Relaxed crystal structures

Y2PdAu (Fm-3m), relaxed in PBE:
{"group": "Fm-3m", "cell": {"a": 7.126}, "sites": [["Y", "8c", 0.25, 0.25, 0.25], ["Pd", "4b", 0.5, 0.5, 0.5], ["Au", "4a", 0, 0, 0]]}

CaY3Au4 (Im-3m), relaxed in PBE:
{"group": "Im-3m", "cell": {"a": 7.217}, "sites": [["Ca", "2a", 0, 0, 0], ["Y", "6b", 0, 0.5, 0.5], ["Au", "8c", 0.25, 0.25, 0.25]]}

Y2RhAu (Fm-3m), relaxed in PBE:
{"group": "Fm-3m", "cell": {"a": 7.044}, "sites": [["Y", "8c", 0.25, 0.25, 0.25], ["Rh", "4b", 0.5, 0.5, 0.5], ["Au", "4a", 0, 0, 0]]}

Y2PtAu (Fm-3m), relaxed in PBE:
{"group": "Fm-3m", "cell": {"a": 7.102}, "sites": [["Y", "8c", 0.25, 0.25, 0.25], ["Pt", "4b", 0.5, 0.5, 0.5], ["Au", "4a", 0, 0, 0]]}

Y4Pd2CuAu (I4/mmm), relaxed in r2SCAN:
{"group": "I4/mmm", "cell": {"a": 7.031, "c": 7.027}, "sites": [["Au", "2a", 0, 0, 0], ["Cu", "2b", 0, 0, 0.5], ["Pd", "4c", 0, 0.5, 0], ["Y", "8f", 0.25, 0.25, 0.25]]}
